Relaxed point defects in Mg2TeSe (R3m)

Each is one defect in a periodic cell, named by the atoms that it adds and removes. Nearby atoms may have rearranged, and its site needn't be the most stable one. Unless it was free, the lattice is the bulk crystal's, which may come from another functional.

One interstitial Mn atom (Mg32MnSe16Te16, net moment 3.5 μB), relaxed in r2SCAN+rVV10 with the lattice free:
65
Lattice="8.7412 5.0468 7.1787 -8.7412 5.0468 7.1787 -17.4823 -10.0936 7.1787" pbc="T T T"
Te -6.535 -1.267 6.142
Te -4.353 2.513 6.143
Te 0.011 2.513 6.143
Mg -15.301 -6.339 7.197
Mg -13.085 -2.499 7.197
Mg -8.74 -2.499 7.197
Mg -2.171 1.25 7.242
Mg -4.388 5.039 7.197
Mg 0.046 5.039 7.197
Mg -6.459 1.209 7.286
Mg -10.912 1.365 7.276
Mg -8.821 4.988 7.277
Mg 4.479 4.988 7.277
Se -15.317 -6.296 9.763
Se -13.13 -2.507 9.763
Se -8.694 -2.507 9.763
Se -10.912 1.259 9.818
Se -6.536 1.254 9.827
Se -2.171 1.258 9.813
Se -8.729 5.041 9.819
Se -4.358 5.003 9.763
Se 0.016 5.003 9.763
Se 4.387 5.041 9.819
Mg -10.912 -3.674 10.41
Mg -17.471 -7.578 10.532
Mg -13.097 -0.001 10.532
Mg -8.728 -0.001 10.532
Mg -10.912 3.78 10.533
Mg -6.545 3.779 10.532
Mg 2.204 3.779 10.532
Mg -15.286 -3.788 10.557
Mg -4.343 -0.012 10.565
Mg -2.171 3.776 10.557
Mn -2.171 8.828 12.604
Te -10.912 -3.684 13.219
Te -4.447 7.513 13.219
Te 0.105 7.513 13.219
Te -15.206 -3.834 13.347
Te -13.094 0.001 13.321
Te -8.73 0.001 13.321
Te -10.912 3.78 13.335
Te -6.548 3.78 13.321
Te -2.171 3.868 13.346
Te -19.653 -3.786 13.364
Te -17.471 -0.007 13.363
Te -4.353 -0.007 13.363
Mg -19.653 -1.266 14.427
Mg -15.264 -1.292 14.376
Mg -13.091 2.522 14.42
Mg -8.733 2.522 14.42
Mg -10.912 -1.17 14.465
Mg -6.625 6.256 14.465
Se -15.248 -1.249 16.942
Se -10.912 -1.26 17.006
Se -13.098 2.518 16.992
Se -8.726 2.518 16.992
Se -6.547 6.3 17.006
Se -19.653 -1.267 17.082
Mg -21.939 -2.586 17.589
Mg -17.368 -2.586 17.588
Mg -13.094 -2.531 17.711
Mg -15.279 1.259 17.736
Mg -10.912 1.272 17.744
Mg -8.74 5.034 17.744
Te -15.359 1.213 20.525
